Relaxed surfaces of LaFe4As4Li2 (I4/mmm)

Miller indices refer to the conventional cell with roughly a = 4.0 Å, c = 24.1 Å. A slab's termination, or an adsorbate's site, needn't be the most stable one. Unless it was free, the lattice is the bulk crystal's, which may come from another functional.

A (001) slab (8 As, 8 Fe, 2 La and 4 Li atoms), relaxed in r2SCAN:
22
Lattice="5.406 0 0 0 5.6177 0 0 0 26.1046" pbc="T T F"
Li 0 0 7.941
Li 2.703 2.809 7.941
As 2.703 0 8.469
As 0 2.809 8.469
Fe 1.351 1.404 9.968
Fe 4.054 1.404 9.968
Fe 1.351 4.213 9.968
Fe 4.054 4.213 9.968
As 0 0 11.405
As 2.703 2.809 11.405
La 2.703 0 13.052
La 0 2.809 13.052
As 0 0 14.699
As 2.703 2.809 14.699
Fe 1.351 1.404 16.136
Fe 4.054 1.404 16.136
Fe 1.351 4.213 16.136
Fe 4.054 4.213 16.136
As 2.703 0 17.636
As 0 2.809 17.636
Li 0 0 18.164
Li 2.703 2.809 18.164
